Relaxed surfaces of KrF2 (I4/mmm)

Miller indices refer to the conventional cell with roughly a = 4.0 Å, c = 6.5 Å. A slab's termination, or an adsorbate's site, needn't be the most stable one. Unless it was free, the lattice is the bulk crystal's, which may come from another functional.

A (110) slab (12 F and 6 Kr atoms), relaxed in r2SCAN+rVV10 with the first 6 atoms held:
18
Lattice="4.313 0 0 -0.5322 4.2801 0 0 0 28.0971" pbc="T T F"
Kr 0 0 12.621
F 2.887 1.259 12.621
F 0.893 3.021 12.621
F 3.316 0.881 15.476
Kr 1.89 2.14 15.476
F 0.465 3.399 15.476
Kr 0 0 6.911
F 2.888 1.258 6.894
F 0.892 3.022 6.894
F 3.316 0.881 9.762
Kr 1.89 2.14 9.762
F 0.465 3.399 9.762
Kr 0 0 18.335
F 2.887 1.259 18.335
F 0.893 3.021 18.335
F 3.315 0.882 21.203
Kr 1.89 2.14 21.187
F 0.466 3.398 21.203

A (211) slab (18 F and 9 Kr atoms), relaxed in r2SCAN+rVV10 with the first 11 atoms held:
27
Lattice="4.313 0 0 -1.3582 7.0265 0 0 0 28.7583" pbc="T T F"
F 0.067 5.856 11.412
F 3.42 0.439 12.128
Kr 0.532 1.59 12.64
F 1.958 2.741 13.152
F -0.361 4.35 13.867
Kr 1.064 5.501 14.379
F 2.49 6.651 14.891
F 1.529 1.234 15.607
Kr 2.955 2.385 16.118
F 0.067 3.536 16.63
F 2.061 5.145 17.346
F 3.413 2.738 6.888
Kr 0.514 3.894 7.414
F 1.943 5.044 7.907
F -0.34 6.67 8.619
Kr 2.444 0.78 9.148
F 3.867 1.934 9.67
F 1.534 3.553 10.38
Kr 2.957 4.705 10.896
Kr -0.828 6.297 17.862
F 1.953 0.422 18.378
F -0.38 2.041 19.088
Kr 1.043 3.195 19.61
F 2.469 4.331 20.139
F 0.186 5.957 20.851
Kr 2.973 0.081 21.344
F 0.074 1.237 21.871

A (101) slab (10 F and 5 Kr atoms), relaxed in r2SCAN+rVV10:
15
Lattice="4.0382 0 0 -2.0191 3.8113 0 0 0 29.5353" pbc="T T F"
F 2.019 0.069 6.866
Kr 2.019 1.667 7.885
F 2.019 3.281 8.899
F 0 1.73 10.318
Kr 0 3.342 11.329
F 2.019 1.143 12.339
F 2.019 3.404 13.757
Kr 0 1.205 14.768
F 0 2.817 15.778
F 2.019 1.267 17.196
Kr 2.019 2.878 18.207
F 0 0.679 19.217
F 0 2.94 20.636
Kr 2.019 0.742 21.65
F 2.019 2.34 22.669

A (310) slab (40 F and 20 Kr atoms), relaxed in r2SCAN+rVV10 with the first 18 atoms held:
60
Lattice="7.1565 0 0 -1.3163 11.5358 0 0 0 26.5898" pbc="T T F"
Kr 4.878 1.154 12.018
F 5.737 2.851 12.018
F -0.218 5.224 12.018
Kr 0.642 6.921 12.018
F 1.501 8.619 12.018
F 2.702 10.992 12.018
F 0.601 1.187 13.295
Kr 1.46 2.884 13.295
F 2.319 4.581 13.295
F 3.521 6.955 13.295
Kr 4.38 8.652 13.295
F 5.239 10.349 13.295
F 3.138 0.544 14.572
F 4.339 2.917 14.572
Kr 5.199 4.614 14.572
F 6.058 6.311 14.572
F 0.103 8.685 14.572
Kr 0.962 10.382 14.572
F 0.876 1.687 6.899
F 4.989 9.842 6.895
Kr -1.29 11.525 6.927
F 2.878 0.031 8.177
Kr 3.723 1.739 8.193
F 4.566 3.433 8.161
F 5.793 5.819 8.16
Kr -0.494 7.501 8.184
F 0.369 9.2 8.17
F 6.596 1.769 9.444
Kr 0.296 3.473 9.444
F 1.163 5.16 9.434
F 2.383 7.543 9.438
Kr 3.23 9.239 9.45
F 4.097 10.938 9.452
F 1.993 1.124 10.736
F 3.189 3.5 10.72
Kr 4.048 5.198 10.713
F 4.913 6.893 10.723
F -1.038 9.264 10.738
Kr -0.18 10.961 10.74
Kr 6.021 0.575 15.85
F 6.878 2.272 15.851
F 0.928 4.643 15.867
Kr 1.792 6.337 15.877
F 2.651 8.036 15.87
F 3.848 10.412 15.854
F 1.743 0.598 17.138
Kr 2.61 2.297 17.14
Kr 5.544 8.062 17.146
F -0.756 9.766 17.146
F 3.457 3.993 17.152
F 4.677 6.376 17.156
F 5.471 2.336 18.42
Kr 6.334 4.035 18.406
F 0.047 5.717 18.43
F 1.274 8.103 18.429
Kr 2.118 9.797 18.397
F 2.962 11.504 18.413
Kr 7.13 0.011 19.663
F 0.851 1.693 19.695
F 4.965 9.849 19.691
